Relaxed structures from a DFT study of the aqueous cleavage of the Si-O bond of SiF-O at a corner of the cage Si4O6, whose other corners bear H (a cluster model of SiO2) by F⁻; 3 further explicit waters

They can include metastable forms and fragments. Learned potentials proposed many of the starting structures.

The reactants' complex (2 F, 9 H, 9 O and 4 Si atoms, charge -1, singlet), relaxed in B3LYP-D4 in a continuum of water:
24
pbc="F F F"
F 3.027 0.503 0.234
Si 1.54 0.981 0.405
O 0.721 0.976 -1.016
Si -0.878 1.459 -0.97
O -0.833 2.951 -0.255
Si -0.108 3.115 1.228
O -0.858 1.99 2.188
Si -0.905 0.411 1.694
O -1.562 0.461 0.168
O 0.696 0.015 1.427
O 1.427 2.5 1.001
F 0.147 -2.993 -1.177
O -2.323 -2.228 -0.93
O 1.347 -1.356 -2.793
O 1.291 -2.914 1.152
H -1.533 1.423 -2.266
H -0.124 4.467 1.76
H -1.583 -0.494 2.606
H -2.259 -1.329 -0.57
H -1.373 -2.522 -1.024
H 0.887 -1.989 -2.173
H 1.223 -0.488 -2.377
H 1.185 -1.992 1.434
H 0.852 -2.945 0.255

The products' complex (2 F, 9 H, 9 O and 4 Si atoms, charge -1, singlet), relaxed in B3LYP-D4 in a continuum of water:
24
pbc="F F F"
F 0.443 -2.165 2.752
Si -0.004 -1.337 1.411
O 1.23 -0.806 0.408
Si 2.035 0.565 0.063
O 1.966 1.5 1.428
Si 0.424 1.645 2.044
O -0.437 2.309 0.793
Si -0.152 2.348 -0.836
O 1.19 1.406 -1.076
O -1.406 1.801 -1.699
O -0.091 0.15 2.354
F 0.006 -2.833 0.549
O 0.16 -2.519 -2.196
O -1.976 -0.772 -1.732
O -1.625 -1.2 0.986
H 3.402 0.309 -0.38
H 0.387 2.521 3.214
H 0.112 3.728 -1.254
H -1.233 -1.322 -2.072
H -1.972 -0.974 -0.769
H 0.99 -2.068 -2.411
H -1.615 0.816 -1.731
H -2.042 -0.422 1.386
H 0.208 -2.678 -1.23

An intermediate (2 F, 9 H, 9 O and 4 Si atoms, charge -1, singlet), relaxed in B3LYP-D4 in a continuum of water:
24
pbc="F F F"
F 0.215 1.831 1.096
Si -0.121 1.12 -0.398
O -1.862 1.206 -0.188
Si -2.942 0.059 -0.543
O -2.697 -0.382 -2.133
Si -1.132 -0.82 -2.504
O -0.826 -2.13 -1.516
Si -0.938 -1.792 0.11
O -2.516 -1.302 0.323
O 0.002 -0.503 0.402
O -0.172 0.377 -2.005
F -0.062 2.654 -1.118
O 1.408 -0.701 2.71
O 3.336 0.718 1.462
O 1.798 1.059 -0.627
H -4.333 0.435 -0.299
H -0.992 -1.171 -3.917
H -0.622 -2.961 0.929
H 0.946 -0.234 3.423
H 0.835 -0.583 1.908
H 2.712 0.231 2.062
H 3.52 1.56 1.908
H 2.06 0.386 -1.274
H 2.383 0.941 0.191

An intermediate (2 F, 9 H, 9 O and 4 Si atoms, charge -1, singlet), relaxed in B3LYP-D4 in a continuum of water:
24
pbc="F F F"
F -2.827 1.655 0.658
Si -1.178 1.307 0.608
O -1.084 1.272 2.295
Si -0.446 0.002 3.111
O -1.079 -1.36 2.392
Si -0.846 -1.591 0.764
O 0.798 -1.502 0.551
Si 1.491 -0.081 1.095
O 1.167 -0.046 2.726
O 0.604 1.108 0.429
O -1.479 -0.262 0.032
F -1.007 2.626 -0.347
O 1.198 -1.175 -2.648
O -1.587 -0.771 -2.812
O 1.518 1.527 -2.162
H -0.686 0.045 4.548
H -1.412 -2.844 0.28
H 2.921 -0.028 0.809
H 1.403 -0.218 -2.515
H 1.274 -1.563 -1.761
H -0.62 -0.952 -2.839
H -1.734 -0.517 -1.883
H 2.425 1.863 -2.098
H 1.188 1.505 -1.234

An intermediate (2 F, 9 H, 9 O and 4 Si atoms, charge -1, singlet), relaxed in B3LYP-D4 in a continuum of water:
24
pbc="F F F"
F -1.215 2.711 -1.109
Si -0.237 1.336 -1.003
O 0.927 -0.098 -0.805
Si 0.505 -1.662 -0.916
O -0.284 -1.843 -2.372
Si -1.486 -0.735 -2.653
O -2.527 -0.906 -1.365
Si -1.915 -0.775 0.174
O -0.686 -1.885 0.233
O -1.218 0.711 0.257
O -0.807 0.741 -2.48
F 2.523 -2.015 2.617
O 2.134 0.202 1.69
O 1.073 2.342 -0.826
O -0.099 1.351 2.772
H 1.596 -2.621 -0.762
H -2.148 -0.934 -3.937
H -2.923 -0.995 1.205
H 1.792 0.112 0.769
H 1.392 0.646 2.175
H 1.913 1.869 -0.747
H 2.349 -1.099 2.232
H -0.611 1.237 1.943
H -0.049 2.309 2.908

A reactant or product on its own (2 F, 4 H, 6 O and 4 Si atoms, singlet), relaxed in B3LYP-D4 in a continuum of water:
16
pbc="F F F"
O 1.371 0.772 2.59
Si 1.798 0.139 1.155
O 1.397 1.152 -0.092
Si 0.461 0.911 -1.414
O 0.473 -0.726 -1.663
Si 0.015 -1.698 -0.404
O 0.98 -1.267 0.847
O -1.532 -1.194 -0.059
Si -2.216 0.242 -0.351
F -3.461 0.08 -1.32
F -2.798 0.858 0.99
O -1.115 1.235 -0.996
H 0.452 1.016 2.784
H 3.239 -0.094 1.2
H 0.879 1.695 -2.566
H 0.056 -3.122 -0.7
